Relaxed structures from a DFT study of interstitial H in amorphous In-Ga-Zn oxide (In:Ga:Zn = 2:1:1)

They can include metastable forms and reference structures, such as a clean host or a free molecule. Learned potentials proposed many of the starting structures, and made any amorphous part.

A periodic cell (Ga18HIn36O99Zn18, charge +1), relaxed in HSE06:
172
Lattice="13.0742 0 0 0 13.0742 0 0 0 13.0742" pbc="T T T"
O 0.917 3.107 0.141
Zn 1.501 5.035 0.055
Zn 12.924 10.44 0.099
O 8.443 6.022 0.158
In 3.379 9.304 0.178
O 9.329 9.892 0.498
O 3.009 0.417 0.586
In 6.127 1.778 0.585
Zn 7.617 4.343 0.56
O 5.819 7.393 0.636
O 11.024 1.828 0.668
O 8.119 2.407 0.702
O 0.169 6.464 0.656
Zn 2.714 2.462 0.791
Ga 10.647 8.694 0.799
O 2.949 7.422 0.902
Zn 1.736 12.127 1.032
O 12.858 12.351 0.99
In 4.413 5.931 1.239
O 2.875 4.505 1.344
O 6.931 11.174 1.412
In 6.09 9.237 1.587
O 12.214 9.353 1.56
In 12.558 2.937 1.691
O 6.061 4.548 1.739
O 10.226 12.539 1.672
Ga 11.826 6.276 1.849
O 11.272 4.563 1.876
Zn 8.496 6.864 1.943
O 4.212 10.061 1.908
Zn 8.807 11.179 1.932
Zn 1.401 7.395 1.993
In 9.363 1.342 2.069
O 10.383 7.387 2.085
O 5.415 1.313 2.392
O 2.411 1.999 2.732
O 7.502 8.355 2.758
In 3.639 0.326 2.876
O 2.36 11.762 2.882
In 11.914 12.489 2.888
O 1.637 8.894 3.159
O 12.633 1.382 3.252
O 0.656 3.876 3.327
O 8.354 5.417 3.336
O 12.915 6.76 3.339
O 8.108 0.331 3.408
In 2.808 4.031 3.359
Zn 10.011 4.411 3.358
Ga 3.173 9.866 3.425
Ga 6.186 4.821 3.546
O 4.244 5.533 3.526
O 9.94 2.528 3.61
In 12.679 9.038 3.645
O 9.118 10.623 3.756
O 12.938 11.159 4.019
O 4.648 8.658 4.083
In 6.491 1.314 4.207
Ga 8.043 9.256 4.246
Ga 1.138 1.996 4.332
Ga 12.992 5.177 4.438
H 5.354 9.175 4.513
O 4.743 0.175 4.713
O 6.374 3.339 4.663
Ga 1.524 11.76 4.769
O 11.249 4.826 4.873
O 6.346 6.149 4.876
O 1.911 0.448 5.038
In 11.203 1.802 5.037
Ga 8.162 6.246 4.998
O 10.86 12.797 4.965
O 2.754 2.922 5.141
O 3.065 10.709 5.101
In 8.806 12.204 5.061
In 4.385 6.896 5.248
O 8.821 7.918 5.234
O 6.741 10.084 5.344
O 11.709 9.16 5.467
O 1.271 5.389 5.623
Zn 5.628 11.801 5.632
O 13.005 2.492 5.736
O 7.151 0.08 5.967
Zn 3.571 1.222 5.973
O 2.65 7.914 5.976
In 11.725 11.185 6.15
O 8.396 5.047 6.361
Zn 2.744 4.318 6.454
O 0.657 11.411 6.463
O 9.589 10.781 6.62
In 6.294 4.033 6.674
In 10.372 4.492 6.704
O 4.408 5.286 6.668
Zn 1.299 6.954 6.722
O 10.136 2.34 6.756
In 10.128 8.578 6.756
In 3.385 9.607 6.846
O 4.986 2.294 7.088
O 5.04 8.111 7.163
O 5.083 11.032 7.337
O 10.42 6.528 7.424
In 6.595 9.454 7.376
Zn 6.524 1.032 7.581
In 0.173 2.823 7.763
O 3.182 0.3 7.893
O 8.296 8.273 8.013
O 7.631 2.664 8.066
In 1.334 12.371 8.113
O 2.127 3.561 8.156
O 11.765 4.216 8.178
Zn 8.471 6.213 8.228
Ga 9.303 1.823 8.312
O 0.445 6.553 8.299
O 0.159 0.961 8.45
O 6.648 5.333 8.352
O 11.468 8.725 8.43
Zn 9.457 11.553 8.429
In 4.942 6.44 8.455
O 2.748 10.61 8.506
O 11.372 11.841 8.504
Ga 11.771 6.909 8.628
O 8.548 0.151 8.711
Ga 4.254 12.007 8.766
In 3.747 2.21 8.86
O 5.576 0.276 9.17
O 3.128 6.218 9.322
In 1.375 5.132 9.494
O 6.613 9.81 9.46
O 10.555 2.116 9.698
O 9.047 5.035 9.714
In 7.277 3.841 9.839
Ga 8.244 8.973 9.784
In 11.972 10.162 9.835
In 11.895 0.287 9.866
O 5.074 3.479 9.873
O 0.54 11.599 9.868
Ga 11.372 4.012 10.02
O 9.556 10.244 9.952
O 0.153 3.586 10.168
O 11.655 6.096 10.295
In 7.224 0.219 10.416
O 5.34 7.261 10.449
O 2.71 1.762 10.638
In 2.013 10.331 10.59
O 3.747 11.739 10.586
Zn 5.236 9.26 10.69
O 0.374 8.932 10.752
O 7.822 2.097 10.979
Ga 3.384 6.835 11.05
O 8.297 7.609 10.965
O 3.298 8.713 11.199
Zn 0.939 2.272 11.374
O 1.557 6.056 11.424
In 9.771 6.09 11.509
O 7.678 11.641 11.537
O 12.785 0.834 11.61
Ga 4.859 3.976 11.605
In 3.758 0.401 11.743
O 10.571 4.062 11.709
In 12.895 7.233 11.721
O 10.189 0.116 11.78
O 6.653 4.58 11.808
O 11.65 10.884 11.817
In 9.694 2.205 11.899
In 9.619 11.107 11.914
In 6.702 6.721 11.973
O 4.086 5.521 12.171
O 5.785 0.149 12.358
O 10.974 7.631 12.401
O 5.384 9.962 12.522
O 4.479 2.592 12.738
O 1.794 10.595 12.821
Ga 6.359 11.498 12.795
Ga 11.69 0.211 12.951

A periodic cell (Ga18HIn36O99Zn18, charge +1), relaxed in r2SCAN:
172
Lattice="13.0742 0 0 0 13.0742 0 0 0 13.0742" pbc="T T T"
O 0.899 3.102 0.137
Zn 1.49 5.036 0.065
Zn 12.934 10.421 0.106
O 8.472 6.033 0.185
In 3.391 9.312 0.158
O 9.312 9.883 0.545
O 3.008 0.43 0.601
In 6.18 1.854 0.553
Zn 7.672 4.357 0.592
O 11.058 1.778 0.66
O 8.193 2.433 0.723
O 0.189 6.476 0.671
O 5.799 7.4 0.67
Zn 2.69 2.471 0.804
Ga 10.65 8.704 0.839
O 2.943 7.451 0.958
Zn 1.743 12.124 1.038
O 12.877 12.355 0.973
O 2.868 4.484 1.336
In 4.403 5.932 1.262
O 6.914 11.177 1.477
O 12.194 9.426 1.61
In 12.543 2.913 1.72
O 6.069 4.502 1.715
In 6.043 9.236 1.659
O 10.22 12.489 1.686
O 11.256 4.563 1.844
Ga 11.84 6.269 1.862
O 4.177 10.176 1.877
Zn 8.523 6.872 1.954
Zn 1.401 7.421 2.047
Zn 8.785 11.165 1.995
In 9.384 1.309 2.097
O 10.41 7.397 2.131
O 5.476 1.331 2.359
O 7.539 8.351 2.733
In 3.692 0.339 2.782
O 2.382 1.981 2.766
O 2.328 11.82 2.914
In 11.926 12.424 2.868
O 1.62 8.941 3.208
O 12.629 1.32 3.306
O 0.626 3.888 3.314
Zn 10.023 4.405 3.349
O 8.366 5.402 3.323
In 2.78 4.042 3.379
O 12.93 6.793 3.355
Ga 3.199 9.858 3.413
O 8.141 0.306 3.46
Ga 6.195 4.799 3.526
O 4.25 5.525 3.509
O 10.011 2.522 3.611
In 12.639 9.054 3.698
O 9.142 10.605 3.815
O 4.682 8.613 3.92
O 12.961 11.182 4.095
In 6.5 1.31 4.217
Ga 8 9.262 4.24
Ga 1.133 1.972 4.377
H 5.349 9.166 4.412
Ga 13.003 5.186 4.461
O 4.684 0.234 4.674
O 6.37 3.338 4.661
O 11.236 4.926 4.849
O 6.356 6.141 4.841
Ga 1.623 11.763 4.775
Ga 8.169 6.237 4.992
In 11.207 1.717 5.077
O 3.255 10.756 5.075
O 10.802 12.709 5.137
O 1.82 0.451 5.229
O 2.741 2.926 5.166
In 4.427 6.924 5.223
O 6.565 10.085 5.155
In 8.721 12.142 5.161
O 8.747 7.93 5.27
O 11.563 9.273 5.5
Zn 5.469 11.771 5.528
O 1.364 5.435 5.552
O 12.974 2.594 5.724
O 7.06 0.083 5.979
Zn 3.572 1.25 5.981
O 2.712 7.964 5.975
In 11.899 11.222 6.212
O 8.38 5.019 6.349
Zn 2.784 4.34 6.463
O 0.867 11.206 6.478
O 10.108 2.325 6.749
In 6.31 4.042 6.683
In 10.37 4.473 6.667
O 4.433 5.325 6.671
Zn 1.398 6.962 6.734
In 10.035 8.591 6.816
O 8.855 10.588 6.806
In 3.495 9.639 6.871
O 4.988 2.313 7.086
O 5.181 8.194 7.109
In 6.79 9.618 7.299
O 5.149 11.098 7.345
O 10.414 6.511 7.394
Zn 6.5 1.022 7.591
In 0.176 2.825 7.782
O 3.225 0.313 7.907
O 7.62 2.65 8.089
O 2.147 3.563 8.146
O 8.284 8.168 8.101
In 1.4 12.378 8.064
O 11.755 4.236 8.161
O 0.059 0.882 8.274
Ga 9.296 1.819 8.319
Zn 8.495 6.18 8.253
O 0.467 6.52 8.251
O 11.299 11.733 8.307
O 6.67 5.332 8.385
In 5.012 6.54 8.427
O 11.48 8.692 8.404
O 2.82 10.625 8.546
Zn 9.356 11.503 8.453
Ga 11.785 6.866 8.58
O 8.564 0.149 8.756
Ga 4.303 12.018 8.799
In 3.771 2.221 8.871
O 5.575 0.327 9.223
O 3.163 6.259 9.285
In 1.417 5.13 9.49
O 6.652 9.868 9.456
O 10.567 2.112 9.691
O 9.106 4.993 9.726
In 11.883 0.233 9.791
Ga 8.236 8.956 9.817
In 11.935 10.116 9.828
O 0.474 11.597 9.78
O 5.083 3.494 9.892
In 7.286 3.838 9.865
Ga 11.344 4.022 9.998
O 9.592 10.216 9.99
O 0.15 3.564 10.116
O 11.676 6.109 10.284
In 7.24 0.216 10.462
O 5.368 7.304 10.451
O 2.679 1.777 10.627
In 2.002 10.37 10.585
O 3.748 11.77 10.623
O 0.385 8.944 10.744
Zn 5.267 9.312 10.672
O 7.815 2.107 11.045
Ga 3.419 6.861 11.02
O 8.317 7.613 11.024
O 3.308 8.738 11.181
Zn 0.925 2.293 11.375
O 1.584 6.049 11.422
O 12.821 0.805 11.532
In 9.799 6.097 11.53
Ga 4.86 4.002 11.619
O 7.69 11.626 11.585
O 10.217 0.105 11.727
In 3.79 0.459 11.75
O 10.627 4.067 11.734
In 12.916 7.236 11.722
O 6.666 4.584 11.842
O 11.681 10.912 11.822
In 9.723 2.211 11.923
In 6.7 6.736 12.008
In 9.632 11.094 11.961
O 4.109 5.563 12.177
O 5.812 0.162 12.385
O 10.998 7.663 12.423
O 5.4 9.962 12.526
O 4.463 2.591 12.725
O 1.786 10.609 12.815
Ga 6.363 11.501 12.847
Ga 11.74 0.188 12.883

A periodic cell (Ga18HIn36O99Zn18, charge +1), relaxed in HSE06:
172
Lattice="13.0742 0 0 0 13.0742 0 0 0 13.0742" pbc="T T T"
O 0.904 3.103 0.148
Zn 1.494 5.043 0.063
Zn 12.93 10.433 0.079
O 8.466 6.016 0.179
In 3.398 9.302 0.15
O 9.357 9.91 0.524
O 3.014 0.427 0.598
In 6.167 1.798 0.57
Zn 7.639 4.346 0.593
O 5.788 7.407 0.64
O 11.062 1.792 0.663
O 8.159 2.412 0.731
O 0.189 6.488 0.663
Zn 2.703 2.477 0.806
Ga 10.665 8.702 0.813
O 12.881 12.361 0.944
O 2.946 7.454 0.955
Zn 1.762 12.109 1.026
O 2.865 4.504 1.349
In 4.399 5.942 1.257
O 6.935 11.165 1.434
In 6.063 9.238 1.617
O 12.212 9.408 1.59
In 12.548 2.923 1.724
O 6.062 4.553 1.741
O 10.227 12.514 1.742
O 11.284 4.572 1.861
Ga 11.845 6.282 1.855
O 4.188 10.114 1.883
Zn 8.527 6.861 1.96
Zn 1.392 7.445 2.03
Zn 8.807 11.157 1.987
In 9.38 1.321 2.1
O 10.411 7.401 2.1
O 5.461 1.315 2.375
O 7.529 8.36 2.722
In 3.67 0.349 2.814
O 2.396 1.998 2.759
In 11.963 12.458 2.84
O 2.35 11.808 2.901
O 1.61 8.94 3.222
O 12.64 1.334 3.292
O 0.632 3.887 3.332
O 8.395 5.411 3.341
In 2.775 4.043 3.373
Zn 10.045 4.409 3.364
O 12.914 6.804 3.356
Ga 3.201 9.839 3.422
O 8.141 0.35 3.479
Ga 6.153 4.805 3.55
O 4.233 5.521 3.53
O 10.043 2.52 3.596
In 12.637 9.078 3.685
O 9.092 10.616 3.821
O 4.659 8.607 3.973
O 12.952 11.201 4.072
In 6.49 1.315 4.222
Ga 7.978 9.255 4.243
Ga 1.131 1.983 4.372
H 5.337 9.157 4.44
Ga 13.002 5.202 4.454
O 4.695 0.228 4.682
O 6.362 3.34 4.676
O 6.353 6.15 4.838
Ga 1.617 11.764 4.763
O 11.252 4.907 4.872
Ga 8.165 6.234 4.997
In 11.194 1.72 5.083
O 3.217 10.738 5.08
O 1.856 0.454 5.164
O 2.733 2.936 5.157
In 4.424 6.918 5.242
O 6.553 10.062 5.179
In 8.722 12.155 5.154
O 10.784 12.727 5.181
O 8.746 7.93 5.264
O 11.561 9.298 5.487
Zn 5.499 11.776 5.549
O 1.332 5.439 5.578
O 12.971 2.537 5.735
O 7.064 0.081 5.977
Zn 3.571 1.256 5.977
O 2.728 7.952 6.022
In 11.883 11.238 6.207
O 8.383 5.034 6.366
Zn 2.775 4.344 6.459
O 0.832 11.271 6.465
O 10.104 2.349 6.749
In 6.298 4.036 6.694
In 10.374 4.486 6.679
O 4.431 5.324 6.672
Zn 1.375 6.97 6.737
In 10.036 8.59 6.803
O 8.858 10.586 6.802
In 3.513 9.636 6.869
O 4.978 2.318 7.103
O 5.185 8.188 7.137
In 6.79 9.604 7.308
O 10.428 6.516 7.391
O 5.145 11.086 7.352
Zn 6.5 1.029 7.592
In 0.18 2.822 7.773
O 3.221 0.317 7.917
O 7.622 2.652 8.095
O 2.136 3.564 8.146
O 8.293 8.165 8.095
In 1.408 12.367 8.074
O 11.758 4.214 8.168
Zn 8.473 6.174 8.243
O 0.108 0.895 8.303
Ga 9.301 1.825 8.318
O 0.462 6.536 8.273
O 11.31 11.748 8.318
O 6.64 5.313 8.381
In 5.002 6.533 8.43
O 11.472 8.701 8.398
Zn 9.364 11.503 8.445
O 2.814 10.617 8.531
Ga 11.779 6.879 8.589
O 8.576 0.155 8.753
Ga 4.298 12.02 8.795
In 3.759 2.226 8.878
O 5.589 0.302 9.215
O 3.171 6.232 9.297
In 1.412 5.139 9.484
O 6.658 9.84 9.452
O 10.582 2.092 9.683
O 9.055 5.019 9.741
In 11.903 0.237 9.769
Ga 8.246 8.946 9.81
In 11.946 10.116 9.816
O 0.487 11.58 9.775
O 5.087 3.459 9.915
In 7.274 3.836 9.867
Ga 11.379 4.013 10.007
O 9.589 10.213 9.982
O 0.169 3.579 10.128
O 11.662 6.103 10.28
In 7.248 0.229 10.442
O 5.365 7.277 10.459
O 2.705 1.782 10.647
In 2.006 10.351 10.574
O 3.722 11.777 10.607
O 0.38 8.939 10.744
Zn 5.275 9.278 10.67
O 7.837 2.106 11.024
Ga 3.419 6.845 11.025
O 8.313 7.623 11.037
O 3.308 8.723 11.179
Zn 0.934 2.292 11.376
O 1.572 6.053 11.412
O 12.808 0.815 11.51
In 9.786 6.089 11.522
Ga 4.862 3.989 11.633
O 7.702 11.652 11.564
O 10.608 4.055 11.708
In 12.91 7.229 11.708
O 10.21 0.11 11.771
In 3.782 0.44 11.754
O 6.656 4.585 11.84
O 11.675 10.902 11.788
In 9.725 2.202 11.907
In 9.638 11.104 11.933
In 6.71 6.724 12.005
O 4.085 5.54 12.18
O 5.801 0.152 12.374
O 11 7.639 12.412
O 5.395 9.97 12.512
O 4.484 2.592 12.756
O 1.797 10.593 12.806
Ga 6.375 11.497 12.814
Ga 11.748 0.22 12.877

A periodic cell (Ga18HIn36O99Zn18, charge +1), relaxed in r2SCAN:
172
Lattice="13.0742 0 0 0 13.0742 0 0 0 13.0742" pbc="T T T"
Zn 1.484 4.987 0.042
Zn 13.014 10.295 0.013
O 0.908 3.04 0.098
O 8.424 6.072 0.181
In 3.426 9.316 0.19
Zn 7.641 4.374 0.546
O 9.306 9.828 0.521
O 3.014 0.415 0.58
O 11.063 1.721 0.566
In 6.155 1.837 0.555
O 8.179 2.431 0.691
O 0.155 6.391 0.66
Zn 2.709 2.423 0.78
O 5.793 7.438 0.76
Ga 10.652 8.666 0.836
O 2.924 7.425 0.884
O 12.883 12.35 0.999
Zn 1.729 12.119 1.067
O 2.874 4.458 1.298
In 4.397 5.935 1.271
O 12.239 9.336 1.532
O 6.867 11.035 1.54
O 10.219 12.453 1.507
In 12.55 2.859 1.661
O 6.071 4.464 1.694
O 11.239 4.486 1.841
Ga 11.823 6.196 1.87
Zn 8.5 6.892 1.946
O 4.097 10.265 1.915
In 9.374 1.255 2.03
Zn 1.387 7.369 1.981
In 5.888 9.151 2.042
Zn 8.756 11.107 1.953
O 10.411 7.351 2.126
O 5.453 1.321 2.365
O 2.419 1.957 2.746
In 3.696 0.275 2.808
O 7.578 8.325 2.853
O 2.23 11.901 2.931
In 11.902 12.426 2.854
O 1.602 8.884 3.127
O 12.601 1.351 3.246
O 8.108 0.197 3.35
O 0.665 3.853 3.306
In 2.842 3.981 3.333
Zn 9.966 4.357 3.315
O 8.335 5.399 3.313
O 12.935 6.704 3.335
Ga 6.234 4.778 3.508
O 4.292 5.478 3.486
Ga 3.207 9.709 3.47
O 9.854 2.478 3.583
In 12.66 8.986 3.639
O 9.314 10.571 3.731
O 4.663 8.548 3.797
O 12.906 11.123 4.062
In 6.539 1.29 4.181
Ga 1.132 1.974 4.328
Ga 8.168 9.266 4.282
Ga 12.99 5.125 4.449
O 6.404 3.311 4.642
O 4.739 0.189 4.7
O 11.217 4.793 4.812
Ga 1.544 11.777 4.761
O 6.372 6.059 4.917
O 10.825 12.778 4.919
In 11.167 1.782 5.001
Ga 8.19 6.243 4.986
O 3.083 10.696 5.063
In 8.762 12.108 5.078
O 1.841 0.469 5.185
O 2.729 2.946 5.156
In 4.458 6.981 5.151
O 8.846 7.904 5.301
O 7.042 10.331 5.405
O 11.757 9.078 5.5
Zn 5.626 11.822 5.601
O 12.965 2.518 5.697
O 1.147 5.352 5.758
O 2.664 7.925 5.929
O 7.171 0.151 5.977
Zn 3.551 1.238 5.958
In 11.765 11.151 6.055
Zn 2.742 4.364 6.45
O 8.441 5.06 6.37
O 0.679 11.386 6.496
In 6.266 4.097 6.622
O 4.384 5.354 6.63
In 10.423 4.522 6.694
Zn 1.325 6.982 6.737
O 9.674 10.769 6.65
O 10.157 2.356 6.756
In 10.17 8.588 6.814
In 3.386 9.628 6.835
O 4.939 2.328 7.064
O 5.091 8.167 7.101
In 6.647 9.523 7.349
O 5.077 11.064 7.305
O 10.475 6.557 7.448
Zn 6.446 1.069 7.551
In 0.171 2.832 7.715
O 3.149 0.312 7.912
O 7.565 2.683 8.038
O 8.322 8.286 8.041
Ga 9.218 1.865 8.247
O 2.116 3.564 8.157
O 11.83 4.29 8.171
Zn 8.489 6.229 8.204
In 1.266 12.417 8.154
O 6.66 5.371 8.334
In 4.949 6.498 8.42
O 0.525 6.683 8.384
Zn 9.482 11.539 8.433
O 0.06 1.002 8.529
O 11.521 8.778 8.514
O 2.726 10.619 8.51
Ga 11.822 6.954 8.648
O 11.399 11.853 8.579
Ga 4.245 12.026 8.746
O 8.63 0.159 8.775
In 3.734 2.224 8.861
O 5.587 0.295 9.163
O 3.155 6.178 9.326
O 6.645 9.891 9.443
In 1.363 5.12 9.492
O 10.44 2.277 9.661
O 9.095 5.037 9.679
In 11.556 0.468 9.783
In 7.27 3.873 9.825
Ga 8.238 8.989 9.801
O 5.06 3.514 9.861
In 11.967 10.253 9.928
Ga 11.314 4.096 10.007
O 9.583 10.251 9.998
O 0.607 11.672 10.014
O 0.098 3.589 10.215
O 11.659 6.116 10.303
O 5.348 7.328 10.428
In 7.221 0.189 10.456
O 2.674 1.699 10.621
In 2.075 10.343 10.613
O 3.807 11.734 10.571
Zn 5.235 9.33 10.652
O 7.748 2.113 11.008
Ga 3.394 6.84 11.038
O 8.264 7.631 10.987
O 0.269 9.095 11.084
H 0.336 12.885 11.145
O 3.265 8.7 11.182
Zn 0.951 2.275 11.331
O 1.567 6.043 11.43
O 12.907 0.602 11.51
In 9.736 6.128 11.516
O 10.186 0.195 11.587
Ga 4.881 4.01 11.6
O 7.654 11.622 11.639
In 3.813 0.396 11.748
O 10.556 4.113 11.744
O 6.678 4.631 11.796
In 12.889 7.204 11.756
In 9.632 2.272 11.953
In 6.641 6.806 12.042
In 9.573 11.076 11.965
O 11.637 11.135 11.966
O 4.152 5.577 12.181
O 5.811 0.113 12.432
O 10.956 7.654 12.399
O 5.318 9.973 12.467
O 4.476 2.584 12.681
O 1.856 10.65 12.819
Ga 6.325 11.419 12.921
Ga 11.603 13.043 12.911

A periodic cell (Ga18HIn36O99Zn18, charge +1), relaxed in HSE06:
172
Lattice="13.0742 0 0 0 13.0742 0 0 0 13.0742" pbc="T T T"
Zn 1.489 4.994 0.037
Zn 13.012 10.308 0.004
O 0.912 3.046 0.112
O 8.416 6.056 0.178
In 3.438 9.31 0.169
Zn 7.607 4.362 0.547
O 9.348 9.849 0.495
O 3.011 0.42 0.577
O 11.065 1.726 0.569
In 6.144 1.774 0.567
O 0.156 6.405 0.649
O 8.151 2.405 0.688
O 5.786 7.441 0.745
Zn 2.723 2.435 0.787
Ga 10.661 8.656 0.81
O 2.938 7.432 0.874
O 12.886 12.343 0.991
Zn 1.745 12.11 1.059
O 2.865 4.486 1.319
In 4.395 5.939 1.268
O 12.254 9.305 1.512
O 6.875 11.005 1.509
O 10.223 12.473 1.534
In 12.55 2.863 1.661
O 6.069 4.515 1.724
O 11.265 4.493 1.851
Ga 11.829 6.205 1.857
O 4.101 10.214 1.908
Zn 8.768 11.087 1.938
In 9.37 1.264 2.031
Zn 8.503 6.878 1.957
Zn 1.387 7.387 1.95
In 5.889 9.134 2.048
O 10.41 7.348 2.095
O 5.445 1.303 2.381
O 2.439 1.983 2.743
In 3.675 0.297 2.846
In 11.918 12.461 2.841
O 7.578 8.333 2.858
O 2.26 11.888 2.92
O 1.603 8.866 3.139
O 12.619 1.362 3.234
O 0.668 3.848 3.323
In 2.832 3.998 3.338
Zn 9.989 4.363 3.328
O 8.358 5.404 3.337
O 12.921 6.706 3.329
O 8.105 0.244 3.365
Ga 6.211 4.79 3.533
O 4.279 5.484 3.503
Ga 3.208 9.695 3.47
O 9.902 2.477 3.559
In 12.668 8.988 3.616
O 9.265 10.587 3.741
O 4.668 8.55 3.82
O 12.906 11.13 4.027
In 6.526 1.298 4.19
Ga 1.137 1.987 4.324
Ga 8.15 9.265 4.301
Ga 12.991 5.138 4.439
O 4.751 0.187 4.714
O 6.397 3.316 4.66
Ga 1.543 11.78 4.745
O 11.236 4.773 4.835
O 6.374 6.074 4.919
O 10.825 12.794 4.895
In 11.17 1.79 5.005
Ga 8.191 6.247 4.997
O 1.88 0.47 5.119
O 3.044 10.67 5.064
In 8.77 12.134 5.064
O 2.728 2.954 5.151
In 4.457 6.984 5.161
O 8.853 7.908 5.304
O 7.038 10.308 5.444
O 11.751 9.085 5.462
Zn 5.654 11.826 5.627
O 12.971 2.467 5.714
O 1.152 5.363 5.74
O 7.18 0.149 5.974
Zn 3.551 1.243 5.962
O 2.685 7.92 5.963
In 11.76 11.149 5.985
O 8.45 5.079 6.388
Zn 2.735 4.363 6.451
O 0.636 11.463 6.474
In 6.248 4.089 6.636
O 4.383 5.354 6.628
O 9.714 10.789 6.638
O 10.149 2.37 6.747
In 10.428 4.532 6.704
Zn 1.316 6.981 6.727
In 10.183 8.592 6.807
In 3.39 9.63 6.836
O 4.931 2.33 7.086
O 5.087 8.16 7.131
O 5.061 11.054 7.313
O 10.495 6.565 7.442
In 6.634 9.505 7.365
Zn 6.453 1.075 7.559
In 0.169 2.819 7.717
O 3.128 0.32 7.925
O 7.569 2.689 8.043
O 8.331 8.287 8.035
Ga 9.223 1.873 8.245
O 2.101 3.563 8.158
O 11.828 4.264 8.175
Zn 8.474 6.226 8.198
In 1.249 12.41 8.164
O 6.632 5.354 8.329
In 4.935 6.486 8.422
O 0.519 6.674 8.379
Zn 9.502 11.549 8.43
O 11.525 8.787 8.511
O 2.704 10.616 8.494
O 0.074 1.009 8.557
O 11.396 11.874 8.647
Ga 11.823 6.966 8.653
Ga 4.227 12.033 8.741
O 8.626 0.168 8.763
In 3.722 2.229 8.871
O 5.596 0.27 9.155
O 3.16 6.149 9.336
O 6.648 9.863 9.441
In 1.356 5.125 9.488
O 10.448 2.275 9.654
O 9.051 5.059 9.693
In 11.564 0.487 9.803
In 7.258 3.872 9.827
Ga 8.246 8.976 9.797
O 5.065 3.482 9.883
In 11.973 10.26 9.928
Ga 11.339 4.09 10.015
O 9.574 10.245 9.995
O 0.619 11.658 10.016
O 0.111 3.602 10.23
O 11.651 6.112 10.295
In 7.224 0.2 10.437
O 5.342 7.295 10.442
O 2.701 1.719 10.646
Zn 5.237 9.291 10.642
In 2.075 10.332 10.606
O 3.77 11.75 10.555
O 7.764 2.11 10.991
Ga 3.392 6.823 11.041
O 8.258 7.636 11
O 0.256 9.089 11.077
H 0.337 12.882 11.148
O 3.258 8.687 11.165
Zn 0.959 2.275 11.341
O 1.551 6.05 11.417
O 12.917 0.597 11.512
In 9.721 6.118 11.512
O 10.197 0.211 11.6
Ga 4.881 3.997 11.614
O 7.67 11.664 11.642
O 10.536 4.104 11.724
In 12.881 7.201 11.743
In 3.797 0.378 11.754
O 6.666 4.634 11.796
In 9.578 11.088 11.938
In 9.627 2.268 11.952
In 6.65 6.798 12.047
O 11.632 11.144 11.956
O 4.12 5.549 12.187
O 5.79 0.094 12.425
O 10.954 7.626 12.388
O 5.304 9.984 12.434
O 4.5 2.59 12.72
O 1.864 10.633 12.813
Ga 6.33 11.405 12.9
Ga 11.605 13.052 12.915
